Relaxed structures: amorphous SiO2/HfO2 with an oxide layer of 50% Lu and 50% Th

Each slab has the added oxide between SiO2 below and HfO2 above. Learned potentials melted, quenched and relaxed it. DFT then relaxed only its middle, for up to 12 steps.

A slab (Hf24Lu4O110Si24Th4), relaxed in r2SCAN:
166
Lattice="10.5 0 0 0 10.5 0 0 0 29" pbc="T T F"
O 4.05 3.231 5.015
O 6.595 4.036 5.087
O 1.349 4.02 5.267
O 7.47 6.649 5.278
O 6.12 1.372 5.424
O 5.039 7.69 5.433
O 3.249 5.728 5.497
Si 5.555 2.891 5.599
O 6.96 9.418 5.634
Si 2.902 4.169 5.747
O 9.084 4.483 5.686
Si 7.578 5.099 5.852
Si 6.583 7.89 5.914
O 8.576 0.774 6.106
Si 0.034 3.964 6.252
Si 3.808 7.034 6.262
Si 7.029 0.372 6.36
O 2.605 8.134 6.371
O 0.008 2.388 6.639
O 0.534 10.145 6.604
Si 9.966 0.881 6.916
O 5.448 2.96 7.206
O 2.979 3.756 7.338
Si 1.488 8.949 7.257
O 0.316 5.029 7.443
O 6.995 5.216 7.387
O 6.71 7.757 7.538
O 4.504 6.445 7.636
O 0.514 7.755 7.813
O 6.599 0.377 7.985
Si 6.077 6.374 8.105
Si 4.164 3.02 8.163
O 2.411 9.719 8.343
O 9.461 0.794 8.446
Si 0.559 6.25 8.454
O 3.743 1.508 8.571
Si 7.84 0.548 9.055
O 1.989 6.206 9.233
Si 3.458 0.054 9.3
O 4.55 4.012 9.353
O 9.663 6.319 9.392
O 6.763 6.341 9.628
O 4.731 9.655 9.659
O 7.286 1.844 9.874
O 8.315 4.172 9.851
Si 8.287 5.775 10.074
O 7.903 9.858 10.144
O 2.819 0.472 10.77
Si 7.538 3.126 10.828
Si 2.209 5.742 10.791
Si 4.597 4.002 10.948
O 1.349 4.442 10.911
O 3.824 5.432 11.349
Lu 5.903 9.238 11.323
O 6.153 3.855 11.359
O 0.481 1.743 11.53
O 3.747 2.816 11.565
O 8.405 5.903 11.708
O 1.669 6.964 11.696
Th 9.592 0.3 11.825
Si 3.423 1.304 12.014
O 8.51 2.654 12.004
Lu 10.487 3.621 12.184
O 4.923 0.588 12.305
O 6.508 7.519 12.519
O 3.795 8.247 12.519
Si 2.175 8.175 12.645
O 1.189 9.459 12.568
O 7.334 0.041 12.687
Si 7.694 6.532 13.077
Si 6.13 0.859 13.419
O 2.718 1.439 13.453
Lu 4.78 6.351 13.469
O 6.345 2.34 13.917
O 1.065 3.939 13.9
O 8.94 7.151 13.886
O 9.795 0.734 13.971
O 6.804 5.515 14.016
O 1.861 7.647 14.23
O 4.206 4.397 14.413
Lu 1.293 0.089 14.537
O 5.917 10.388 14.724
Hf 2.567 3.251 14.854
O 4.229 7.115 15.332
Si 2.895 7.946 15.496
O 3.162 9.57 15.492
Th 8.294 0.037 15.589
O 10.415 9.406 15.71
Th 5.998 3.714 15.755
Th 10.026 7.328 15.842
O 1.703 1.645 15.923
O 4.438 2.072 16.05
O 7.998 8.434 16.213
Hf 4.705 0.164 16.331
O 7.489 1.962 16.467
O 2.043 4.21 16.552
O 1.904 7.687 16.776
O 6.261 10.064 17.457
O 4.826 4.338 17.722
Hf 1.403 2.274 17.785
O 10.038 2.681 17.88
O 7.651 4.149 17.969
O 9.403 7.332 17.972
O 8.814 10.482 18.032
Hf 2.889 5.24 18.074
O 3.775 10.303 18.131
O 3.856 7.141 18.255
Hf 7.656 8.649 18.29
Hf 8.175 2.182 18.387
O 6.875 6.699 18.492
O 1.223 0.443 18.648
Hf 2.521 8.77 18.596
O 2.703 3.343 18.892
O 1.228 5.953 18.906
Si 7.45 5.277 19.101
O 6.17 1.865 19.208
Hf 5.123 0.093 19.675
Hf 4.686 3.381 19.663
Hf 10.284 6.907 19.72
O 0.896 8.639 19.712
O 6.173 8.795 19.735
Hf 10.101 10.381 19.699
Hf 5.141 6.932 19.777
O 8.78 5.452 20.028
O 6.191 4.966 20.066
O 3.735 5.29 20.119
O 8.868 8.709 20.088
O 8.924 1.495 20.164
O 3.685 8.709 20.212
O 3.86 1.576 20.257
O 4.872 3.427 21.833
O 10.122 3.428 21.827
O 4.87 6.925 21.826
O 10.12 6.927 21.821
O 4.875 10.431 21.832
O 10.124 10.432 21.825
O 2.342 3.428 22.026
O 7.591 3.425 22.025
O 2.339 6.928 22.015
O 7.59 6.927 22.015
O 2.345 10.43 22.026
O 7.592 10.426 22.023
Hf 3.459 1.68 22.317
Hf 8.708 1.677 22.31
Hf 3.456 5.18 22.31
Hf 8.706 5.177 22.304
Hf 3.456 8.677 22.308
Hf 8.706 8.677 22.302
Hf 0.867 3.428 23.415
Hf 6.12 3.426 23.418
Hf 0.867 6.927 23.407
Hf 6.119 6.925 23.41
Hf 0.87 10.427 23.413
Hf 6.121 10.424 23.417
O 2.013 1.678 23.84
O 4.822 1.68 23.796
O 7.265 1.674 23.836
O 10.07 1.68 23.787
O 2.012 5.18 23.834
O 4.82 5.18 23.788
O 7.264 5.178 23.832
O 10.069 5.183 23.783
O 2.014 8.675 23.832
O 4.822 8.676 23.782
O 7.266 8.673 23.832
O 10.071 8.678 23.778

A slab (Hf24Lu4O110Si24Th4), relaxed in r2SCAN:
166
Lattice="10.5 0 0 0 10.5 0 0 0 29" pbc="T T F"
O 5.556 5.339 5.251
O 2.915 6.08 5.278
O 3.831 10.454 5.291
O 4.749 7.971 5.372
O 6.627 9.704 5.395
O 1.243 9.675 5.526
O 7.293 3.114 5.803
Si 4.431 6.442 5.757
O 9.223 9.119 5.793
Si 5.069 9.499 5.831
O 1.045 4.351 5.912
O 0.517 7.113 5.91
Si 2.395 0.167 6.089
O 1.891 1.73 6.144
O 9.864 2.401 6.215
Si 6.113 4.17 6.25
Si 1.555 5.878 6.168
Si 0.204 8.68 6.302
Si 7.862 9.688 6.471
Si 0.844 2.901 6.648
O 4.822 3.277 6.722
Si 8.362 2.306 6.781
O 8.015 0.734 6.96
O 4.457 6.346 7.371
O 5.171 9.845 7.43
O 6.718 4.893 7.589
O 2.683 10.059 7.576
O 1.917 5.953 7.749
O 7.599 8.615 7.686
O 0.293 8.938 7.909
Si 4.509 2.993 8.302
O 8.348 3.036 8.252
O 0.941 3.118 8.262
Si 3.371 5.82 8.434
Si 4.021 10.445 8.411
O 3.85 1.557 8.501
Si 7.117 3.914 8.832
O 3.652 4.265 8.851
O 5.861 2.987 9.209
Si 7.507 8.488 9.259
Si 10.494 8.984 9.507
Si 0.755 3.592 9.833
O 6.718 7.172 9.779
O 9.015 8.409 9.809
O 6.767 9.789 9.847
O 0.557 5.243 9.92
O 3.087 6.414 9.932
O 4.062 9.864 9.915
O 7.718 4.764 10.042
O 0.008 0.014 10.068
O 0.988 7.936 10.238
O 9.979 2.674 10.289
Si 1.491 6.437 10.561
Si 7.24 6.078 10.845
O 1.961 3.297 10.852
Si 9.811 1.214 10.981
O 8.214 0.926 11.198
Si 7.092 10.294 11.35
Si 4.193 10.009 11.545
O 8.483 6.604 11.761
O 5.644 0.332 11.925
O 6.154 5.564 11.915
O 1.815 6.107 12.102
O 2.985 0.25 12.237
O 4.32 2.885 12.203
Th 3.918 4.949 12.195
O 4.342 8.529 12.231
O 7.517 9.048 12.269
O 10.485 1.33 12.433
Lu 2.172 2.123 12.623
Si 8.573 7.932 12.802
O 10.022 8.539 12.955
O 7.63 2.869 13.431
Lu 7.764 4.968 13.551
Lu 5.638 2.115 13.703
O 9.861 4.484 13.724
O 2.598 4.048 13.825
Si 3.86 8.204 13.777
O 2.271 8.18 13.972
O 4.386 6.667 14.065
O 8.029 7.211 14.136
Lu 9.565 2.339 14.31
O 1.181 1.507 14.509
Th 1.121 5.638 14.483
Th 0.627 9.621 14.653
O 5.469 4.145 14.796
O 4.489 9.314 14.797
O 9.255 0.248 15.21
O 3.972 1.442 15.241
O 6.636 1.478 15.451
O 0.204 7.426 15.572
O 7.795 5.024 15.653
Si 3.969 10.411 15.91
O 0.809 3.764 16.029
Hf 4.611 5.772 15.986
Hf 2.099 2.179 16.142
O 2.353 10.333 16.196
O 2.671 6.034 16.338
Hf 6.775 3.391 16.436
Th 8.39 7.042 16.431
O 8.736 2.578 16.477
O 7.248 9.082 16.469
Hf 7.851 0.498 16.669
O 5.885 6.906 17.063
O 4.81 10.21 17.284
O 0.575 1.7 17.396
O 5.252 4.447 17.389
O 10.235 5.693 17.433
O 10.235 8.77 17.499
Hf 9.949 3.74 17.672
Hf 1.065 7.226 17.678
O 6.475 1.871 17.863
O 3.129 2.327 17.992
O 7.854 4.471 18.192
O 2.794 8.01 18.26
Hf 6.343 8.779 18.347
O 7.932 10.161 18.631
O 7.957 7.535 18.708
Hf 4.855 1.649 18.913
Hf 6.242 5.287 19.008
Hf 1.411 1.614 19.174
Hf 9.444 8.929 19.304
O 3.005 0.377 19.524
O 0.334 3.344 19.465
O 5.408 7.244 19.623
O 0.301 7.353 19.592
O 0.25 0.023 19.707
O 5.435 3.55 19.713
Hf 3.429 9.041 19.732
O 5.358 10.186 19.669
O 1.783 1.81 21.313
O 7.033 1.81 21.311
O 1.785 5.31 21.315
O 7.035 5.312 21.313
O 1.788 8.805 21.317
O 7.035 8.808 21.314
O 4.507 1.818 21.507
O 9.756 1.809 21.505
O 4.505 5.321 21.509
O 9.757 5.313 21.509
O 4.507 8.816 21.508
O 9.759 8.81 21.508
Hf 0.373 0.061 21.796
Hf 5.622 0.066 21.794
Hf 0.372 3.561 21.795
Hf 5.622 3.569 21.795
Hf 0.376 7.062 21.8
Hf 5.624 7.067 21.797
Hf 3.036 1.816 22.897
Hf 8.284 1.809 22.895
Hf 3.036 5.317 22.901
Hf 8.287 5.311 22.898
Hf 3.039 8.814 22.902
Hf 8.288 8.81 22.898
O 1.741 0.066 23.27
O 4.183 0.068 23.319
O 6.989 0.064 23.269
O 9.432 0.06 23.32
O 1.74 3.567 23.271
O 4.183 3.568 23.321
O 6.99 3.565 23.269
O 9.432 3.559 23.319
O 1.745 7.061 23.276
O 4.188 7.069 23.328
O 6.995 7.062 23.271
O 9.437 7.062 23.326

A slab (Hf24Lu4O110Si24Th4), relaxed in r2SCAN:
166
Lattice="10.5 0 0 0 10.5 0 0 0 29" pbc="T T F"
O 7.792 6.409 5.049
O 9.318 0.576 5.162
O 4.4 3.028 5.239
O 6.5 4.325 5.202
O 5.131 6.697 5.157
O 0.735 9.336 5.186
O 9.634 3.344 5.333
O 1.735 3.892 5.424
O 2.828 7.731 5.446
O 7.236 1.981 5.487
O 10.344 5.91 5.54
Si 6.416 5.857 5.623
Si 8.843 1.992 5.823
Si 5.953 2.95 5.804
O 9.013 8.357 5.802
Si 0.259 4.372 5.943
Si 9.833 9.723 5.899
Si 9.035 6.769 6.004
Si 2.049 9.017 6.044
Si 3.193 3.701 6.152
O 2.794 10.474 6.151
Si 3.943 6.858 6.259
O 3.531 5.275 6.633
O 3.059 2.506 7.274
O 6.294 5.914 7.253
O 9.304 1.963 7.392
O 5.747 2.725 7.393
Si 2.815 0.906 7.504
O 4.352 7.884 7.496
O 1.593 8.544 7.526
O 9.842 10.011 7.499
O 0.318 4.396 7.571
O 8.743 6.346 7.577
Si 10.226 0.905 8.226
O 1.346 0.961 8.195
O 3.918 0.04 8.389
Si 7.461 5.685 8.355
O 7.516 4.09 8.672
Si 4.377 9.002 8.714
Si 6.291 3.016 8.889
O 1.554 6.392 8.869
Si 0.535 5.13 9.015
Si 1.777 7.985 9.038
O 6.589 1.541 9.499
O 5.766 9.371 9.481
O 3.278 8.27 9.68
O 9.793 0.536 9.754
O 9.762 5.75 9.833
O 7.269 6.401 9.812
O 5.32 3.825 9.922
O 1.171 3.9 9.878
O 0.859 8.836 10.021
O 8.894 8.417 10.11
Si 5.964 0.288 10.348
Si 8.735 6.846 10.516
Si 9.986 9.575 10.493
O 4.587 0.65 11.102
Si 1.552 4.028 11.454
O 1.657 5.681 11.541
O 7.081 10.484 11.511
Th 4.994 4.979 11.728
O 3.085 3.528 11.826
O 8.736 6.669 12.087
O 10.082 9.843 12.07
O 0.472 3.339 12.408
Lu 3.888 1.589 12.805
Si 2.052 6.423 12.917
O 3.72 6.424 12.885
O 6.105 8.371 12.866
Si 6.671 9.902 12.97
O 1.798 8.007 13.071
O 5.32 3.252 13.247
Lu 3.887 8.819 13.284
O 2.55 0.079 13.434
O 6.749 5.297 13.481
O 5.492 0.264 13.698
Lu 7.991 7.402 13.881
O 1.292 5.552 14.041
O 7.974 9.777 13.981
Th 0.475 9.733 14.051
Lu 9.909 3.46 14.164
Si 6.404 3.921 14.265
O 7.684 2.95 14.546
O 10.425 1.516 14.916
O 10.035 7.685 14.864
O 3.769 8.418 15.269
O 3.127 2.763 15.627
O 6.644 7.387 15.596
O 5.55 4.319 15.678
Th 7.685 0.76 15.877
O 0.377 3.86 16.033
O 8.708 5.16 16.073
Th 0.836 6.202 16.089
O 2.999 5.379 16.245
O 1.524 10.251 16.238
Si 3.909 4.061 16.288
Hf 1.433 1.84 16.379
Hf 5.132 8.462 16.588
O 9.156 9.91 16.708
O 6.029 10.206 16.667
Hf 6.968 5.931 16.862
O 7.94 2.357 17.66
Hf 9.377 3.933 17.659
O 4.299 3.645 17.797
O 5.292 6.698 17.771
O 0.167 2.325 17.894
O 7.853 7.508 18.044
O 0.737 7.887 17.958
O 3.8 8.735 18.145
Hf 1.986 9.607 18.077
O 2.307 1.091 18.256
O 0.138 5.311 18.424
Hf 9.149 9.115 18.504
O 7.778 4.955 18.579
O 0.34 10.22 19.25
O 7.921 10.447 19.26
O 2.797 5.642 19.521
Hf 7.611 1.831 19.62
Hf 4.208 7.166 19.556
Hf 0.853 1.677 19.655
Hf 4.172 3.952 19.693
Hf 0.895 6.693 19.686
Hf 7.332 6.55 19.802
O 5.502 5.483 19.986
O 9.416 2.657 20.106
O 5.871 2.754 20.145
O 9.434 7.632 20.116
O 2.342 8.122 20.143
O 2.394 2.923 20.213
O 5.975 8.016 20.192
O 0.659 1.52 21.832
O 4.156 1.521 21.832
O 7.657 1.522 21.834
O 0.659 6.772 21.824
O 4.159 6.773 21.824
O 7.66 6.773 21.826
O 0.659 4.047 22.022
O 4.155 4.047 22.019
O 7.657 4.049 22.021
O 0.658 9.299 22.021
O 4.163 9.3 22.021
O 7.662 9.301 22.018
Hf 2.407 2.93 22.314
Hf 5.906 2.933 22.311
Hf 9.407 2.932 22.313
Hf 2.411 8.184 22.304
Hf 5.912 8.184 22.305
Hf 9.409 8.184 22.307
Hf 0.659 0.267 23.416
Hf 4.161 0.267 23.415
Hf 7.66 0.268 23.415
Hf 0.66 5.52 23.409
Hf 4.158 5.52 23.407
Hf 7.659 5.52 23.409
O 2.406 1.56 23.79
O 5.904 1.565 23.788
O 9.411 1.563 23.788
O 2.409 4.37 23.839
O 5.906 4.375 23.833
O 9.408 4.372 23.836
O 2.407 6.813 23.777
O 5.909 6.815 23.779
O 9.411 6.813 23.781
O 2.411 9.618 23.834
O 5.914 9.621 23.837
O 9.407 9.619 23.84

A slab (Hf24Lu4O110Si24Th4), relaxed in r2SCAN:
166
Lattice="10.5 0 0 0 10.5 0 0 0 29" pbc="T T F"
O 3.676 7.601 5.087
O 3.082 10.198 5.221
O 5.307 5.463 5.302
O 2.122 2.226 5.384
O 2.661 4.949 5.378
O 0.123 4.007 5.579
O 5.762 9.239 5.594
Si 3.829 6.07 5.684
O 0.396 0.261 5.812
O 7.866 4.524 5.836
O 7.292 7.121 5.827
Si 4.127 9.036 5.766
O 8.884 2.026 5.937
Si 1.704 3.715 5.94
O 8.358 9.813 5.891
Si 1.979 0.696 5.96
Si 6.698 5.622 6.183
Si 9.169 3.607 6.261
Si 7.172 8.71 6.26
Si 9.377 0.523 6.389
O 3.804 6.419 7.267
O 4.008 9.13 7.383
O 1.901 3.538 7.543
O 2.336 0.606 7.554
O 6.119 5.39 7.735
O 9.402 3.874 7.846
O 7.287 8.563 7.894
O 9.405 0.626 8.016
O 8.967 6.445 8.13
Si 3.455 10.267 8.378
Si 4.685 5.792 8.458
Si 9.754 5.168 8.751
O 0.86 5.498 8.803
Si 8.414 7.812 8.804
O 4.608 0.813 8.901
Si 1.881 4.224 8.989
O 3.684 4.566 9.19
O 9.605 8.868 9.153
Si 9.756 10.462 9.432
O 4.908 6.762 9.667
O 3.014 9.428 9.713
O 0.691 0.24 10.161
O 7.704 7.468 10.204
O 1.554 3.37 10.251
O 9.244 4.911 10.257
Si 4.941 1.215 10.421
O 8.852 0.746 10.496
O 6.487 1.521 10.476
Si 4.164 4.12 10.845
O 4.055 2.498 10.899
O 5.702 4.501 11.147
Si 3.432 9.437 11.296
O 4.682 10.463 11.402
Si 7.654 1.06 11.499
Th 6.069 6.979 11.507
Si 0.744 0.045 11.779
O 3.179 4.904 11.797
Si 9.346 5.345 11.824
O 10.166 6.752 11.944
O 3.878 8.038 11.966
O 10.3 9.325 12.208
O 2.254 10.134 12.16
O 7.409 10.079 12.185
Lu 1.501 3.505 12.447
O 7.826 5.556 12.419
O 7.748 2.322 12.491
O 0.323 1.372 12.657
O 10.11 4.261 12.7
Si 10.293 7.936 13.044
Hf 6.542 3.785 13.092
O 5.455 5.835 13.502
Si 7.744 9.419 13.636
O 8.764 8.067 13.723
O 5.249 2.513 13.945
Th 3.201 6.642 13.907
O 2.08 4.821 14.041
O 1.027 7.7 14.043
O 6.374 8.55 13.987
Si 0.301 1.469 14.37
O 1.612 2.425 14.498
O 8.161 0.047 14.627
O 7.467 4.308 14.753
Lu 7.193 6.517 14.801
O 4.014 0.152 14.853
O 0.516 0.022 14.974
O 9.605 2.304 15.09
Si 4.756 1.574 15.177
O 3.684 8.204 15.528
Hf 5.529 9.24 15.847
Hf 2.253 3.935 15.857
Hf 9.127 4.128 15.933
Lu 2.25 9.917 15.952
O 5.928 0.881 16.106
O 3.767 2.466 16.117
O 3.32 5.643 16.104
O 0.46 4.836 16.265
O 5.825 7.015 16.333
O 8.548 6.082 16.416
Th 8.226 0.784 16.813
O 7.332 9.012 16.758
Hf 3.831 7.067 17.516
O 8.767 3.169 17.583
Th 0.288 6.891 17.621
O 2.067 8.41 17.589
O 2.421 0.485 17.751
O 4.866 8.996 17.769
O 9.845 0.007 17.894
O 2.109 3.339 17.874
Hf 7.105 7.118 18.038
O 5.419 3.069 18.06
Hf 3.693 2.099 18.287
O 9 7.686 18.404
O 2.355 6.056 18.58
O 5.198 6.181 18.701
O 7.159 0.297 18.935
O 7.55 5.361 18.992
O 10.441 5.388 19.178
Hf 2.244 9.61 19.37
Hf 8.977 3.956 19.478
Hf 5.735 4.349 19.466
Hf 1.769 4.405 19.545
Lu 8.96 9.484 19.47
Hf 5.552 9.814 19.535
O 3.985 0.609 19.668
O 3.687 3.442 19.946
O 6.979 8.279 19.853
O 0.503 8.646 19.896
O 0.26 3.042 20.028
O 3.721 8.437 19.959
O 7.261 3.091 20.085
O 2.014 4.363 21.639
O 5.516 4.365 21.641
O 9.005 4.364 21.643
O 2.012 9.611 21.635
O 5.512 9.614 21.629
O 9.003 9.613 21.631
O 2.017 1.834 21.828
O 5.513 1.837 21.833
O 9.012 1.837 21.831
O 2.015 7.084 21.83
O 5.518 7.083 21.834
O 9.014 7.083 21.831
Hf 0.265 2.95 22.12
Hf 3.765 2.95 22.121
Hf 7.263 2.953 22.124
Hf 0.264 8.198 22.116
Hf 3.767 8.197 22.114
Hf 7.265 8.199 22.115
Hf 2.014 0.361 23.218
Hf 5.513 0.359 23.218
Hf 9.011 0.363 23.217
Hf 2.016 5.613 23.222
Hf 5.517 5.612 23.227
Hf 9.014 5.614 23.227
O 0.265 1.507 23.64
O 3.762 1.506 23.647
O 7.263 1.508 23.647
O 0.266 4.316 23.594
O 3.765 4.316 23.596
O 7.262 4.317 23.605
O 0.265 6.759 23.645
O 3.765 6.758 23.645
O 7.267 6.761 23.649
O 0.257 9.566 23.587
O 3.766 9.564 23.587
O 7.259 9.566 23.589

A slab (Hf24Lu4O110Si24Th4), relaxed in r2SCAN:
166
Lattice="10.5 0 0 0 10.5 0 0 0 29" pbc="T T F"
O 2.317 4.683 5.125
O 4.77 3.497 5.318
O 10.159 4.002 5.287
O 4.715 6.122 5.395
O 7.372 3.883 5.677
Si 3.841 4.795 5.717
O 1.594 2.268 5.898
Si 1.159 3.825 5.913
O 6.919 7.622 5.929
O 6.469 1.469 6.15
Si 6.066 3.047 6.201
Si 8.874 3.632 6.239
O 2.811 0.039 6.271
O 8.157 9.908 6.272
Si 5.41 7.195 6.405
O 8.982 2.022 6.532
O 4.389 8.449 6.473
O 9.612 7.793 6.686
Si 7.846 0.887 6.828
Si 8.081 8.376 6.813
Si 2.26 1.358 7.047
Si 3.17 9.232 7.164
O 3.602 4.779 7.316
O 1.856 8.238 7.331
O 1.033 4.197 7.5
O 8.996 4.578 7.561
O 5.712 3.369 7.773
Si 0.318 7.854 7.806
O 3.384 2.216 7.86
O 5.585 6.609 7.92
O 1.217 0.791 8.15
Si 4.162 3.597 8.259
O 7.768 0.681 8.413
Si 10.361 4.846 8.414
O 7.567 8.204 8.372
O 3.718 9.927 8.54
O 0.245 6.421 8.58
O 10.392 9.069 8.783
Si 6.55 7.174 9.094
Si 0.537 10.431 9.323
O 3.966 3.916 9.792
O 10.316 4.123 9.847
Si 8.179 0.981 9.934
O 5.492 8.074 9.898
O 7.338 6.245 10.123
Si 3.405 10.403 10.145
O 9.745 0.476 10.171
O 8.251 2.546 10.319
O 1.76 10.283 10.379
O 3.978 1.4 10.592
O 7.146 0.22 10.916
Si 9.445 3.405 11.028
Si 3.819 2.988 11.111
O 3.92 9.351 11.28
Si 4.986 8.139 11.398
O 2.344 3.123 11.713
O 10.352 2.345 11.888
O 4.42 6.714 11.93
O 9.691 8.237 11.94
O 4.805 3.855 12.127
O 8.941 4.502 12.053
Th 8.355 6.63 12.126
O 6.332 8.59 12.292
Si 6.824 10.196 12.43
Lu 10.245 10.153 12.59
Si 1.267 2.47 12.737
Si 4.816 5.365 12.843
O 1.629 0.927 13.046
O 5.596 0.432 13.162
O 8.174 10.327 13.276
O 6.306 5.767 13.392
O 1.087 3.39 14.035
O 3.719 5.316 14.031
O 8.994 6.038 14.42
O 3.753 9.415 14.486
Si 4.945 0.037 14.637
O 0.756 7.308 14.617
O 10.445 10.153 14.636
Lu 1.945 0.201 15.106
O 4.124 1.379 15.129
O 8.726 2.044 15.415
Lu 6.816 6.438 15.412
Si 9.857 7.102 15.402
Th 2.907 7.204 15.401
Th 9.689 3.845 15.457
Lu 8.54 10.429 15.52
O 6.223 10.097 15.572
O 8.606 8.151 15.671
Th 3.401 3.499 15.809
O 1.928 5.134 16.163
O 5.137 7.771 16.217
O 1.579 1.946 16.265
O 5.104 5.172 16.328
O 1.811 8.9 16.334
O 7.729 4.831 16.359
O 10.201 6.366 16.858
Hf 6.083 8.852 17.529
O 5.039 3.079 17.83
O 10.364 3.525 17.78
O 7.655 10.425 17.797
O 10.381 0.022 17.867
O 5.038 0.066 17.928
Hf 6.356 4.799 17.879
O 7.083 6.954 17.934
O 2.309 6.996 18.006
O 2.434 3.527 18.06
Hf 1.112 5.246 18.086
O 2.381 0.085 18.172
Hf 1.071 1.748 18.239
O 7.585 3.154 18.207
Hf 1.199 8.914 18.191
Hf 6.314 1.551 18.448
O 4.783 8.461 19.143
O 9.976 8.414 19.198
O 4.784 5.263 19.299
O 10.002 5.421 19.418
Hf 8.535 6.966 19.436
Hf 8.932 10.367 19.422
Hf 3.756 3.401 19.546
Hf 9.04 3.564 19.497
Hf 3.779 10.394 19.53
O 10.014 1.756 19.645
Hf 3.612 6.875 19.564
O 4.871 1.654 19.906
O 7.519 5.135 19.91
O 7.521 1.394 20.025
O 2.315 1.792 19.968
O 2.266 5.199 19.96
O 2.334 8.715 19.972
O 7.573 8.736 19.975
O 3.461 3.425 21.617
O 8.712 3.422 21.62
O 3.457 6.932 21.614
O 8.709 6.921 21.619
O 3.463 10.423 21.612
O 8.715 10.416 21.62
O 0.936 3.425 21.808
O 6.188 3.423 21.814
O 0.933 6.926 21.808
O 6.184 6.923 21.811
O 0.938 10.424 21.807
O 6.189 10.423 21.813
Hf 2.054 1.674 22.098
Hf 7.304 1.672 22.106
Hf 2.05 5.177 22.099
Hf 7.301 5.175 22.105
Hf 2.053 8.675 22.096
Hf 7.302 8.673 22.104
Hf 4.717 3.422 23.201
Hf 9.969 3.422 23.201
Hf 4.713 6.925 23.199
Hf 9.966 6.923 23.201
Hf 4.716 10.422 23.198
Hf 9.971 10.42 23.2
O 0.618 1.672 23.621
O 3.425 1.676 23.569
O 5.865 1.672 23.627
O 8.678 1.675 23.575
O 0.615 5.174 23.623
O 3.421 5.179 23.57
O 5.862 5.174 23.627
O 8.675 5.175 23.574
O 0.617 8.674 23.623
O 3.424 8.68 23.57
O 5.864 8.671 23.626
O 8.675 8.672 23.577
